Relaxed structures from a DFT study of O at the Σ3 (111)[1-10] symmetric tilt grain boundary in bcc Mo

They can include metastable forms and reference structures, such as a clean host or a free molecule. Learned potentials proposed many of the starting structures, and made any amorphous part.

A periodic cell (120 Mo and 1 O atoms), relaxed in r2SCAN with the first 20 atoms held:
121
Lattice="8.9117 0 0 4.4559 7.7178 0 0 0 27.8113" pbc="T T T"
Mo 3.343 1.931 0.007
Mo 7.799 1.931 0.007
Mo 5.571 5.79 0.007
Mo 10.027 5.79 0.007
Mo 1.059 0.777 1.217
Mo 5.514 0.777 1.217
Mo 3.287 4.636 1.217
Mo 7.742 4.636 1.217
Mo 5.517 3.34 1.918
Mo 9.973 3.34 1.918
Mo 7.745 7.199 1.918
Mo 12.201 7.199 1.918
Mo 5.622 3.091 25.906
Mo 10.078 3.091 25.906
Mo 7.85 6.95 25.906
Mo 12.306 6.95 25.906
Mo 1.17 0.511 26.603
Mo 5.626 0.511 26.603
Mo 3.398 4.37 26.603
Mo 7.854 4.37 26.603
Mo 3.287 2.046 2.845
Mo 7.744 2.045 2.846
Mo 5.515 5.905 2.848
Mo 9.972 5.905 2.847
Mo 1.065 0.739 3.782
Mo 5.521 0.738 3.782
Mo 3.294 4.597 3.781
Mo 7.749 4.597 3.781
Mo 5.519 3.307 4.661
Mo 9.976 3.307 4.661
Mo 7.748 7.166 4.661
Mo 12.203 7.166 4.661
Mo 3.293 2.006 5.565
Mo 7.749 2.007 5.564
Mo 5.521 5.865 5.563
Mo 9.977 5.865 5.563
Mo 1.066 0.707 6.479
Mo 5.524 0.707 6.479
Mo 3.295 4.567 6.481
Mo 7.751 4.566 6.477
Mo 5.526 3.27 7.385
Mo 9.98 3.27 7.386
Mo 7.753 7.128 7.381
Mo 12.208 7.127 7.382
Mo 3.298 1.972 8.293
Mo 7.755 1.974 8.3
Mo 5.528 5.83 8.299
Mo 9.981 5.829 8.3
Mo 1.067 0.672 9.2
Mo 5.532 0.672 9.201
Mo 3.299 4.531 9.204
Mo 7.756 4.53 9.202
Mo 5.53 3.233 10.088
Mo 9.986 3.232 10.093
Mo 7.758 7.088 10.075
Mo 12.214 7.088 10.081
Mo 3.301 1.934 10.99
Mo 7.761 1.937 11.023
Mo 5.525 5.789 11.016
Mo 9.992 5.789 11.02
Mo 1.061 0.632 11.921
Mo 5.551 0.629 11.918
Mo 3.307 4.497 11.938
Mo 7.762 4.502 11.934
Mo 5.577 3.214 12.688
Mo 9.953 3.216 12.709
Mo 7.759 7.005 12.658
Mo 12.218 7.068 12.665
Mo 3.329 1.714 13.605
Mo 7.796 1.91 13.897
Mo 5.532 5.75 13.889
Mo 10.064 5.757 13.89
O 3.373 2.993 15.112
Mo 7.842 7.002 15.126
Mo 12.298 7.076 15.129
Mo 5.543 3.16 15.167
Mo 10.131 3.16 15.178
Mo 1.146 0.566 15.844
Mo 5.624 0.566 15.844
Mo 7.836 4.432 15.787
Mo 3.384 4.712 16.06
Mo 3.387 1.831 16.811
Mo 7.842 1.919 16.77
Mo 5.638 5.767 16.808
Mo 10.049 5.769 16.808
Mo 5.641 3.185 17.741
Mo 10.042 3.187 17.745
Mo 7.841 7.015 17.722
Mo 12.299 7.117 17.762
Mo 1.168 0.605 18.612
Mo 5.61 0.606 18.611
Mo 3.389 4.46 18.634
Mo 7.845 4.451 18.622
Mo 3.39 1.876 19.529
Mo 7.845 1.894 19.531
Mo 5.62 5.743 19.525
Mo 10.072 5.744 19.525
Mo 5.616 3.153 20.44
Mo 10.078 3.153 20.442
Mo 7.847 7.012 20.435
Mo 12.303 7.02 20.437
Mo 1.165 0.573 21.341
Mo 5.619 0.573 21.341
Mo 7.848 4.434 21.341
Mo 3.392 4.43 21.352
Mo 3.394 1.843 22.263
Mo 7.849 1.843 22.258
Mo 5.621 5.702 22.257
Mo 10.078 5.702 22.257
Mo 5.626 3.118 23.162
Mo 10.076 3.118 23.163
Mo 7.851 6.979 23.158
Mo 12.307 6.979 23.166
Mo 1.165 0.544 24.042
Mo 5.622 0.543 24.042
Mo 3.394 4.405 24.042
Mo 7.849 4.403 24.043
Mo 3.397 1.809 24.975
Mo 7.853 1.808 24.979
Mo 5.627 5.669 24.975
Mo 10.08 5.668 24.975

A periodic cell (119 Mo and 1 O atoms), relaxed in r2SCAN with the first 20 atoms held:
120
Lattice="8.9117 0 0 4.4559 7.7178 0 0 0 27.8113" pbc="T T T"
Mo 3.343 1.931 0.007
Mo 7.799 1.931 0.007
Mo 5.571 5.79 0.007
Mo 10.027 5.79 0.007
Mo 1.059 0.777 1.217
Mo 5.514 0.777 1.217
Mo 3.287 4.636 1.217
Mo 7.742 4.636 1.217
Mo 5.517 3.34 1.918
Mo 9.973 3.34 1.918
Mo 7.745 7.199 1.918
Mo 12.201 7.199 1.918
Mo 5.622 3.091 25.906
Mo 10.078 3.091 25.906
Mo 7.85 6.95 25.906
Mo 12.306 6.95 25.906
Mo 1.17 0.511 26.603
Mo 5.626 0.511 26.603
Mo 3.398 4.37 26.603
Mo 7.854 4.37 26.603
Mo 3.279 2.062 2.871
Mo 7.736 2.062 2.87
Mo 5.507 5.923 2.872
Mo 9.963 5.922 2.871
Mo 1.05 0.768 3.802
Mo 5.508 0.767 3.798
Mo 3.279 4.628 3.798
Mo 7.735 4.628 3.797
Mo 5.501 3.346 4.698
Mo 9.956 3.349 4.702
Mo 7.729 7.205 4.704
Mo 12.182 7.206 4.703
Mo 3.273 2.06 5.604
Mo 7.72 2.061 5.607
Mo 5.497 5.91 5.607
Mo 9.952 5.915 5.607
Mo 1.037 0.77 6.529
Mo 5.494 0.771 6.535
Mo 3.264 4.63 6.532
Mo 7.72 4.629 6.534
Mo 5.488 3.342 7.45
Mo 9.946 3.339 7.436
Mo 7.717 7.203 7.435
Mo 12.175 7.202 7.435
Mo 3.258 2.057 8.36
Mo 7.711 2.057 8.368
Mo 5.486 5.915 8.36
Mo 9.94 5.916 8.369
Mo 1.022 0.768 9.276
Mo 5.483 0.774 9.267
Mo 3.254 4.628 9.265
Mo 7.703 4.623 9.268
Mo 5.487 3.333 10.198
Mo 9.928 3.337 10.152
Mo 7.716 7.188 10.155
Mo 12.16 7.197 10.151
Mo 3.284 2.058 11.072
Mo 7.661 2.074 11.121
Mo 5.489 5.874 11.088
Mo 9.916 5.916 11.067
Mo 1.022 0.751 12.033
Mo 3.301 4.577 12.045
Mo 5.478 0.865 12.116
Mo 7.602 4.568 12.139
Mo 9.913 3.363 12.68
Mo 7.702 7.202 12.692
Mo 12.115 7.17 12.683
O 4.269 3.962 13.816
Mo 3.316 1.983 13.883
Mo 5.496 5.754 13.889
Mo 10.012 5.788 13.914
Mo 7.886 1.862 13.967
Mo 5.792 3.033 14.81
Mo 10.083 3.075 15.101
Mo 7.855 6.949 15.096
Mo 12.348 6.993 15.109
Mo 5.652 0.544 15.732
Mo 3.416 4.393 15.74
Mo 1.209 0.518 15.833
Mo 7.868 4.373 15.755
Mo 3.461 1.811 16.704
Mo 7.884 1.805 16.746
Mo 5.663 5.634 16.721
Mo 10.123 5.658 16.736
Mo 5.653 3.09 17.584
Mo 10.115 3.101 17.673
Mo 12.33 6.945 17.671
Mo 7.884 6.951 17.666
Mo 1.208 0.512 18.557
Mo 5.656 0.518 18.553
Mo 3.434 4.366 18.557
Mo 7.881 4.369 18.555
Mo 3.434 1.806 19.452
Mo 7.874 1.805 19.46
Mo 5.651 5.65 19.453
Mo 10.106 5.662 19.462
Mo 5.651 3.084 20.381
Mo 10.106 3.083 20.384
Mo 7.878 6.943 20.387
Mo 12.336 6.945 20.384
Mo 1.193 0.51 21.293
Mo 5.645 0.513 21.292
Mo 3.418 4.37 21.291
Mo 7.872 4.371 21.292
Mo 3.417 1.796 22.217
Mo 7.871 1.795 22.218
Mo 5.643 5.651 22.217
Mo 10.1 5.652 22.217
Mo 5.641 3.081 23.121
Mo 10.095 3.082 23.123
Mo 7.869 6.94 23.123
Mo 12.323 6.94 23.123
Mo 1.179 0.516 24.022
Mo 5.634 0.516 24.024
Mo 3.406 4.375 24.026
Mo 7.862 4.375 24.024
Mo 3.405 1.794 24.953
Mo 7.86 1.793 24.953
Mo 5.632 5.653 24.952
Mo 10.089 5.653 24.952

A periodic cell (119 Mo and 1 O atoms), relaxed in r2SCAN with the first 20 atoms held:
120
Lattice="8.9117 0 0 4.4559 7.7178 0 0 0 27.8113" pbc="T T T"
Mo 3.343 1.931 0.007
Mo 7.799 1.931 0.007
Mo 5.571 5.79 0.007
Mo 10.027 5.79 0.007
Mo 1.059 0.777 1.217
Mo 5.514 0.777 1.217
Mo 3.287 4.636 1.217
Mo 7.742 4.636 1.217
Mo 5.517 3.34 1.918
Mo 9.973 3.34 1.918
Mo 7.745 7.199 1.918
Mo 12.201 7.199 1.918
Mo 5.622 3.091 25.906
Mo 10.078 3.091 25.906
Mo 7.85 6.95 25.906
Mo 12.306 6.95 25.906
Mo 1.17 0.511 26.603
Mo 5.626 0.511 26.603
Mo 3.398 4.37 26.603
Mo 7.854 4.37 26.603
Mo 3.288 2.06 2.871
Mo 7.744 2.059 2.872
Mo 5.516 5.92 2.872
Mo 9.972 5.919 2.872
Mo 1.067 0.762 3.808
Mo 5.522 0.763 3.804
Mo 3.295 4.623 3.803
Mo 7.751 4.622 3.803
Mo 5.521 3.34 4.703
Mo 9.978 3.342 4.705
Mo 7.749 7.198 4.703
Mo 12.205 7.197 4.704
Mo 3.298 2.051 5.612
Mo 7.749 2.05 5.611
Mo 5.523 5.903 5.615
Mo 9.979 5.908 5.612
Mo 1.071 0.759 6.536
Mo 5.526 0.761 6.536
Mo 3.298 4.617 6.54
Mo 7.752 4.617 6.538
Mo 9.982 3.327 7.447
Mo 7.756 7.19 7.449
Mo 12.214 7.192 7.447
Mo 5.53 3.327 7.459
Mo 3.31 2.047 8.381
Mo 7.751 2.046 8.378
Mo 5.53 5.891 8.379
Mo 9.986 5.9 8.369
Mo 1.077 0.751 9.282
Mo 5.532 0.759 9.281
Mo 3.307 4.61 9.28
Mo 7.752 4.608 9.283
Mo 9.992 3.328 10.17
Mo 7.768 7.168 10.159
Mo 12.215 7.166 10.163
Mo 5.526 3.325 10.253
Mo 3.356 2.068 11.131
Mo 7.727 2.057 11.123
Mo 5.531 5.833 11.14
Mo 9.987 5.891 11.105
Mo 1.096 0.732 11.949
Mo 5.539 0.761 12.063
Mo 3.344 4.577 12.12
Mo 7.742 4.581 12.104
Mo 9.998 3.291 12.73
Mo 7.752 7.201 12.721
Mo 12.229 7.191 12.727
Mo 5.552 3.278 13.23
Mo 7.89 1.889 13.841
Mo 3.283 1.919 13.894
Mo 5.55 5.866 13.889
Mo 9.992 5.806 13.952
Mo 12.245 6.944 15.143
Mo 7.843 6.955 15.133
O 6.496 2.61 15.177
Mo 10.058 3.178 15.155
Mo 5.569 0.702 15.606
Mo 7.682 4.359 15.648
Mo 3.482 4.342 15.659
Mo 1.142 0.556 15.775
Mo 3.382 1.842 16.697
Mo 7.853 1.809 16.714
Mo 5.587 5.671 16.704
Mo 10.063 5.686 16.756
Mo 5.574 3.124 17.634
Mo 7.848 6.964 17.647
Mo 10.065 3.125 17.663
Mo 12.281 6.964 17.656
Mo 1.155 0.532 18.543
Mo 5.609 0.544 18.53
Mo 3.393 4.382 18.548
Mo 7.826 4.382 18.529
Mo 3.379 1.81 19.446
Mo 7.838 1.818 19.44
Mo 5.614 5.681 19.445
Mo 10.065 5.679 19.446
Mo 5.613 3.099 20.353
Mo 10.065 3.1 20.377
Mo 7.843 6.956 20.371
Mo 12.295 6.959 20.376
Mo 1.157 0.523 21.285
Mo 5.615 0.527 21.279
Mo 3.388 4.383 21.28
Mo 7.839 4.381 21.279
Mo 3.394 1.809 22.204
Mo 7.84 1.808 22.209
Mo 5.617 5.659 22.205
Mo 10.073 5.664 22.209
Mo 5.619 3.089 23.12
Mo 10.075 3.091 23.112
Mo 7.848 6.948 23.11
Mo 12.301 6.948 23.112
Mo 1.164 0.521 24.018
Mo 5.618 0.523 24.021
Mo 3.391 4.381 24.022
Mo 7.846 4.381 24.021
Mo 3.394 1.795 24.949
Mo 7.853 1.796 24.949
Mo 5.624 5.657 24.948
Mo 10.08 5.655 24.949

A periodic cell (120 Mo and 1 O atoms), relaxed in r2SCAN with the first 20 atoms held:
121
Lattice="8.9117 0 0 4.4559 7.7178 0 0 0 27.8113" pbc="T T T"
Mo 3.343 1.931 0.007
Mo 7.799 1.931 0.007
Mo 5.571 5.79 0.007
Mo 10.027 5.79 0.007
Mo 1.059 0.777 1.217
Mo 5.514 0.777 1.217
Mo 3.287 4.636 1.217
Mo 7.742 4.636 1.217
Mo 5.517 3.34 1.918
Mo 9.973 3.34 1.918
Mo 7.745 7.199 1.918
Mo 12.201 7.199 1.918
Mo 5.622 3.091 25.906
Mo 10.078 3.091 25.906
Mo 7.85 6.95 25.906
Mo 12.306 6.95 25.906
Mo 1.17 0.511 26.603
Mo 5.626 0.511 26.603
Mo 3.398 4.37 26.603
Mo 7.854 4.37 26.603
Mo 3.286 2.062 2.845
Mo 7.742 2.061 2.846
Mo 5.514 5.92 2.847
Mo 9.971 5.92 2.847
Mo 1.061 0.766 3.779
Mo 5.521 0.766 3.779
Mo 3.291 4.628 3.779
Mo 7.747 4.627 3.78
Mo 5.516 3.344 4.66
Mo 9.973 3.344 4.66
Mo 7.745 7.202 4.658
Mo 12.201 7.203 4.665
Mo 3.289 2.049 5.557
Mo 7.745 2.056 5.562
Mo 5.518 5.916 5.567
Mo 9.973 5.916 5.566
Mo 1.065 0.763 6.482
Mo 5.518 0.763 6.482
Mo 3.291 4.627 6.476
Mo 7.747 4.624 6.477
Mo 5.52 3.338 7.381
Mo 9.976 3.338 7.381
Mo 7.749 7.193 7.404
Mo 12.203 7.209 7.391
Mo 7.749 2.041 8.305
Mo 3.294 2.053 8.276
Mo 5.515 5.91 8.303
Mo 9.982 5.909 8.303
Mo 1.077 0.752 9.221
Mo 5.508 0.753 9.222
Mo 7.749 4.614 9.197
Mo 3.294 4.658 9.18
Mo 5.527 3.323 10.07
Mo 9.978 3.32 10.072
Mo 7.75 7.134 10.076
Mo 12.209 7.192 10.111
Mo 3.296 2.19 10.907
Mo 7.749 1.988 11.02
Mo 5.527 5.893 11.032
Mo 9.978 5.891 11.027
Mo 7.756 4.471 11.906
Mo 1.084 0.71 12.02
Mo 5.51 0.708 12.004
Mo 3.301 4.606 11.95
O 3.271 0.892 12.41
Mo 5.553 3.308 12.662
Mo 9.959 3.316 12.665
Mo 12.204 7.166 12.682
Mo 7.77 6.727 12.926
Mo 7.793 1.907 13.907
Mo 5.528 5.739 13.92
Mo 10.066 5.74 13.92
Mo 3.355 1.971 14.127
Mo 5.578 3.102 15.117
Mo 10.096 3.098 15.117
Mo 12.291 6.985 15.137
Mo 7.834 7.02 15.301
Mo 7.837 4.407 15.808
Mo 1.122 0.539 15.886
Mo 5.64 0.54 15.886
Mo 3.383 4.434 15.892
Mo 3.387 1.842 16.843
Mo 7.84 1.84 16.771
Mo 5.617 5.674 16.793
Mo 10.063 5.674 16.791
Mo 5.622 3.116 17.717
Mo 10.06 3.115 17.716
Mo 12.297 6.977 17.74
Mo 7.841 6.967 17.78
Mo 1.152 0.535 18.618
Mo 5.625 0.534 18.617
Mo 3.388 4.402 18.62
Mo 7.844 4.389 18.613
Mo 3.39 1.827 19.526
Mo 7.845 1.826 19.514
Mo 5.615 5.675 19.523
Mo 10.075 5.675 19.521
Mo 5.617 3.101 20.433
Mo 10.075 3.101 20.433
Mo 7.846 6.964 20.448
Mo 12.302 6.964 20.435
Mo 1.162 0.527 21.34
Mo 5.622 0.526 21.339
Mo 3.392 4.386 21.342
Mo 7.848 4.382 21.337
Mo 3.393 1.808 22.26
Mo 7.849 1.807 22.256
Mo 5.621 5.663 22.255
Mo 10.079 5.663 22.254
Mo 5.624 3.091 23.157
Mo 10.077 3.091 23.157
Mo 7.851 6.949 23.156
Mo 12.307 6.95 23.16
Mo 1.166 0.523 24.04
Mo 5.621 0.523 24.04
Mo 3.393 4.383 24.041
Mo 7.849 4.383 24.041
Mo 3.397 1.797 24.973
Mo 7.853 1.798 24.974
Mo 5.626 5.656 24.973
Mo 10.081 5.656 24.973

A slab (120 Mo and 1 O atoms), relaxed in r2SCAN with the first 20 atoms held:
121
Lattice="8.9117 0 0 4.4559 7.7178 0 0 0 39.11" pbc="T T F"
Mo 5.629 3.098 18.113
Mo 10.085 3.098 18.113
Mo 7.857 6.957 18.113
Mo 12.313 6.957 18.113
Mo 1.177 0.522 18.783
Mo 5.633 0.522 18.783
Mo 3.405 4.381 18.783
Mo 7.861 4.381 18.783
Mo 3.335 1.945 20.019
Mo 7.791 1.945 20.019
Mo 5.563 5.804 20.019
Mo 10.019 5.804 20.019
Mo 1.04 0.786 21.205
Mo 5.496 0.786 21.205
Mo 3.268 4.644 21.205
Mo 7.724 4.644 21.205
Mo 5.498 3.351 21.928
Mo 9.954 3.351 21.928
Mo 7.726 7.21 21.928
Mo 12.182 7.21 21.928
Mo 3.404 1.796 6.501
Mo 7.86 1.796 6.501
Mo 5.632 5.655 6.501
Mo 10.088 5.655 6.501
Mo 5.633 3.087 7.221
Mo 10.088 3.087 7.221
Mo 7.861 6.946 7.221
Mo 12.316 6.946 7.221
Mo 1.177 0.514 7.931
Mo 5.633 0.514 7.931
Mo 3.405 4.372 7.931
Mo 7.861 4.372 7.931
Mo 3.405 1.802 8.952
Mo 7.861 1.802 8.952
Mo 5.633 5.661 8.952
Mo 10.089 5.661 8.952
Mo 5.633 3.087 9.84
Mo 10.089 3.087 9.84
Mo 7.861 6.946 9.84
Mo 12.317 6.946 9.84
Mo 1.177 0.517 10.787
Mo 5.633 0.517 10.788
Mo 3.405 4.375 10.787
Mo 7.861 4.375 10.787
Mo 3.405 1.804 11.69
Mo 7.861 1.804 11.69
Mo 5.633 5.663 11.69
Mo 10.089 5.663 11.69
Mo 5.634 3.087 12.614
Mo 10.089 3.087 12.614
Mo 7.861 6.946 12.614
Mo 12.317 6.946 12.614
Mo 1.178 0.515 13.509
Mo 5.634 0.515 13.509
Mo 3.406 4.374 13.509
Mo 7.862 4.374 13.509
Mo 3.406 1.8 14.419
Mo 7.862 1.8 14.419
Mo 5.634 5.659 14.419
Mo 10.09 5.659 14.419
Mo 5.635 3.089 15.319
Mo 10.091 3.089 15.319
Mo 7.863 6.948 15.319
Mo 12.319 6.948 15.319
Mo 1.176 0.524 16.22
Mo 5.631 0.524 16.221
Mo 3.403 4.383 16.22
Mo 7.859 4.383 16.22
Mo 3.407 1.802 17.153
Mo 7.863 1.802 17.153
Mo 5.635 5.66 17.152
Mo 10.091 5.66 17.152
Mo 3.266 2.074 22.867
Mo 7.723 2.074 22.866
Mo 5.494 5.932 22.868
Mo 9.951 5.931 22.866
Mo 1.042 0.782 23.797
Mo 5.5 0.782 23.792
Mo 3.272 4.641 23.797
Mo 7.726 4.641 23.797
Mo 5.497 3.358 24.687
Mo 9.952 3.36 24.684
Mo 7.725 7.219 24.684
Mo 12.178 7.22 24.688
Mo 3.271 2.069 25.585
Mo 7.724 2.07 25.585
Mo 5.5 5.931 25.588
Mo 9.952 5.932 25.584
Mo 1.045 0.784 26.497
Mo 5.495 0.783 26.51
Mo 3.271 4.644 26.495
Mo 7.728 4.645 26.498
Mo 5.503 3.361 27.411
Mo 9.954 3.357 27.409
Mo 7.723 7.214 27.419
Mo 12.189 7.217 27.411
Mo 3.275 2.077 28.33
Mo 7.731 2.074 28.329
Mo 5.497 5.93 28.331
Mo 9.961 5.932 28.329
Mo 5.514 0.791 29.24
Mo 3.276 4.645 29.238
Mo 1.047 0.779 29.258
Mo 7.725 4.647 29.257
Mo 5.512 3.333 30.175
Mo 9.95 3.353 30.161
Mo 7.749 7.228 30.16
Mo 12.169 7.237 30.176
Mo 3.281 2.059 31.079
Mo 7.726 2.068 31.13
Mo 5.482 5.919 31.12
Mo 9.953 5.938 31.076
Mo 1.062 0.771 31.888
Mo 3.253 4.631 31.858
Mo 7.726 4.663 31.887
Mo 5.502 0.785 32.009
Mo 5.493 3.433 32.63
Mo 9.982 3.366 32.604
Mo 12.247 7.166 32.63
Mo 7.74 7.216 32.718
O 4.696 0.311 33.744

A slab (120 Mo and 1 O atoms), relaxed in r2SCAN with the first 20 atoms held:
121
Lattice="8.9117 0 0 4.4559 7.7178 0 0 0 39.11" pbc="T T F"
Mo 5.629 3.098 18.113
Mo 10.085 3.098 18.113
Mo 7.857 6.957 18.113
Mo 12.313 6.957 18.113
Mo 1.177 0.522 18.783
Mo 5.633 0.522 18.783
Mo 3.405 4.381 18.783
Mo 7.861 4.381 18.783
Mo 3.335 1.945 20.019
Mo 7.791 1.945 20.019
Mo 5.563 5.804 20.019
Mo 10.019 5.804 20.019
Mo 1.04 0.786 21.205
Mo 5.496 0.786 21.205
Mo 3.268 4.644 21.205
Mo 7.724 4.644 21.205
Mo 5.498 3.351 21.928
Mo 9.954 3.351 21.928
Mo 7.726 7.21 21.928
Mo 12.182 7.21 21.928
O 9.123 7.674 6.024
Mo 3.513 1.756 6.498
Mo 7.887 1.815 6.5
Mo 5.577 5.624 6.479
Mo 10.103 5.772 6.498
Mo 5.664 3.143 7.246
Mo 10.128 3.109 7.182
Mo 7.711 6.86 7.236
Mo 12.379 6.947 7.243
Mo 5.67 0.539 7.848
Mo 3.381 4.361 7.934
Mo 1.183 0.543 7.971
Mo 7.892 4.364 7.971
Mo 3.409 1.793 8.944
Mo 10.083 5.67 8.943
Mo 7.875 1.81 8.952
Mo 5.605 5.646 8.979
Mo 10.097 3.092 9.838
Mo 7.855 6.944 9.847
Mo 5.632 3.076 9.853
Mo 12.305 6.953 9.852
Mo 1.176 0.517 10.793
Mo 5.629 0.514 10.771
Mo 3.395 4.371 10.785
Mo 7.86 4.374 10.792
Mo 3.402 1.799 11.691
Mo 7.861 1.804 11.692
Mo 5.627 5.66 11.693
Mo 10.083 5.661 11.691
Mo 5.628 3.085 12.612
Mo 10.083 3.085 12.611
Mo 7.856 6.944 12.616
Mo 12.311 6.945 12.613
Mo 1.174 0.512 13.514
Mo 5.631 0.514 13.511
Mo 3.401 4.372 13.512
Mo 7.856 4.372 13.514
Mo 3.402 1.798 14.419
Mo 7.857 1.797 14.419
Mo 5.629 5.655 14.423
Mo 10.086 5.657 14.42
Mo 5.631 3.086 15.323
Mo 10.087 3.087 15.323
Mo 7.86 6.946 15.322
Mo 12.315 6.946 15.323
Mo 1.173 0.523 16.22
Mo 5.629 0.522 16.22
Mo 3.4 4.381 16.221
Mo 7.857 4.38 16.22
Mo 3.405 1.801 17.155
Mo 7.862 1.801 17.155
Mo 5.634 5.66 17.153
Mo 10.089 5.66 17.155
Mo 3.266 2.072 22.866
Mo 7.722 2.072 22.866
Mo 5.494 5.931 22.866
Mo 9.95 5.932 22.866
Mo 1.042 0.781 23.8
Mo 5.498 0.781 23.8
Mo 3.27 4.64 23.799
Mo 7.726 4.64 23.8
Mo 5.494 3.357 24.684
Mo 9.95 3.357 24.684
Mo 7.722 7.216 24.684
Mo 12.178 7.216 24.684
Mo 3.266 2.069 25.587
Mo 7.722 2.069 25.587
Mo 5.494 5.928 25.587
Mo 9.95 5.928 25.587
Mo 1.039 0.781 26.494
Mo 5.495 0.781 26.494
Mo 3.267 4.64 26.494
Mo 7.723 4.64 26.494
Mo 5.495 3.355 27.411
Mo 9.951 3.355 27.411
Mo 7.723 7.214 27.411
Mo 12.179 7.214 27.411
Mo 3.267 2.068 28.325
Mo 7.723 2.068 28.325
Mo 5.495 5.927 28.325
Mo 9.951 5.927 28.325
Mo 1.039 0.779 29.26
Mo 5.495 0.779 29.26
Mo 3.267 4.638 29.26
Mo 7.723 4.638 29.26
Mo 5.495 3.352 30.153
Mo 9.951 3.352 30.153
Mo 7.723 7.211 30.153
Mo 12.179 7.211 30.153
Mo 3.267 2.063 31.159
Mo 7.723 2.062 31.159
Mo 5.495 5.921 31.159
Mo 9.951 5.921 31.159
Mo 1.039 0.778 31.882
Mo 5.495 0.778 31.882
Mo 3.267 4.637 31.882
Mo 7.723 4.637 31.882
Mo 5.495 3.345 32.606
Mo 9.951 3.345 32.606
Mo 7.723 7.204 32.606
Mo 12.179 7.204 32.606

A slab (120 Mo and 1 O atoms), relaxed in r2SCAN with the first 20 atoms held:
121
Lattice="8.9117 0 0 4.4559 7.7178 0 0 0 39.11" pbc="T T F"
Mo 5.629 3.098 18.113
Mo 10.085 3.098 18.113
Mo 7.857 6.957 18.113
Mo 12.313 6.957 18.113
Mo 1.177 0.522 18.783
Mo 5.633 0.522 18.783
Mo 3.405 4.381 18.783
Mo 7.861 4.381 18.783
Mo 3.335 1.945 20.019
Mo 7.791 1.945 20.019
Mo 5.563 5.804 20.019
Mo 10.019 5.804 20.019
Mo 1.04 0.786 21.205
Mo 5.496 0.786 21.205
Mo 3.268 4.644 21.205
Mo 7.724 4.644 21.205
Mo 5.498 3.351 21.928
Mo 9.954 3.351 21.928
Mo 7.726 7.21 21.928
Mo 12.182 7.21 21.928
Mo 3.405 1.797 6.501
Mo 7.86 1.797 6.501
Mo 5.632 5.656 6.501
Mo 10.088 5.656 6.501
Mo 5.633 3.088 7.221
Mo 10.089 3.088 7.221
Mo 7.861 6.947 7.221
Mo 12.316 6.947 7.221
Mo 1.177 0.514 7.931
Mo 5.633 0.514 7.931
Mo 3.405 4.373 7.931
Mo 7.861 4.373 7.931
Mo 3.405 1.802 8.952
Mo 7.861 1.802 8.952
Mo 5.633 5.661 8.952
Mo 10.089 5.661 8.952
Mo 5.633 3.088 9.84
Mo 10.089 3.088 9.841
Mo 7.861 6.947 9.84
Mo 12.317 6.947 9.84
Mo 1.177 0.517 10.788
Mo 5.633 0.517 10.788
Mo 3.405 4.376 10.788
Mo 7.861 4.376 10.788
Mo 3.406 1.804 11.69
Mo 7.861 1.804 11.69
Mo 5.633 5.663 11.69
Mo 10.089 5.664 11.69
Mo 5.634 3.088 12.614
Mo 10.09 3.088 12.614
Mo 7.862 6.947 12.614
Mo 12.318 6.947 12.614
Mo 1.178 0.515 13.509
Mo 5.634 0.515 13.51
Mo 3.406 4.374 13.509
Mo 7.862 4.374 13.509
Mo 3.406 1.8 14.419
Mo 7.863 1.8 14.419
Mo 5.635 5.659 14.419
Mo 10.09 5.659 14.419
Mo 5.635 3.089 15.32
Mo 10.091 3.089 15.319
Mo 7.863 6.947 15.32
Mo 12.319 6.947 15.319
Mo 1.176 0.524 16.22
Mo 5.632 0.523 16.218
Mo 3.404 4.383 16.22
Mo 7.86 4.383 16.22
Mo 3.407 1.801 17.154
Mo 7.863 1.801 17.154
Mo 5.635 5.66 17.153
Mo 10.091 5.661 17.154
Mo 3.269 2.071 22.857
Mo 7.719 2.072 22.857
Mo 5.494 5.933 22.86
Mo 9.95 5.935 22.858
Mo 1.042 0.78 23.799
Mo 5.498 0.782 23.801
Mo 3.271 4.641 23.798
Mo 7.725 4.641 23.798
Mo 5.494 3.359 24.678
Mo 9.95 3.359 24.664
Mo 7.721 7.217 24.678
Mo 12.178 7.217 24.678
Mo 3.259 2.075 25.589
Mo 7.73 2.075 25.589
Mo 5.494 5.929 25.586
Mo 9.95 5.922 25.589
Mo 1.039 0.786 26.494
Mo 5.495 0.783 26.481
Mo 3.265 4.64 26.495
Mo 7.725 4.64 26.495
Mo 5.495 3.356 27.409
Mo 9.951 3.357 27.434
Mo 7.723 7.216 27.408
Mo 12.179 7.216 27.408
Mo 3.285 2.06 28.315
Mo 7.706 2.06 28.315
Mo 5.495 5.93 28.334
Mo 9.951 5.95 28.314
Mo 1.039 0.782 29.262
Mo 5.495 0.783 29.25
Mo 3.268 4.642 29.261
Mo 7.722 4.642 29.261
Mo 9.951 3.356 30.066
Mo 5.495 3.358 30.16
Mo 7.722 7.213 30.159
Mo 12.18 7.213 30.16
Mo 3.226 2.092 31.131
Mo 7.765 2.092 31.132
Mo 5.495 5.926 31.122
Mo 9.951 5.878 31.134
Mo 1.039 0.783 31.883
Mo 5.495 0.784 31.854
Mo 3.267 4.64 31.884
Mo 7.724 4.64 31.884
Mo 5.495 3.317 32.608
Mo 7.753 7.226 32.605
Mo 12.15 7.226 32.606
Mo 9.951 3.352 32.853
O 9.95 3.353 34.551
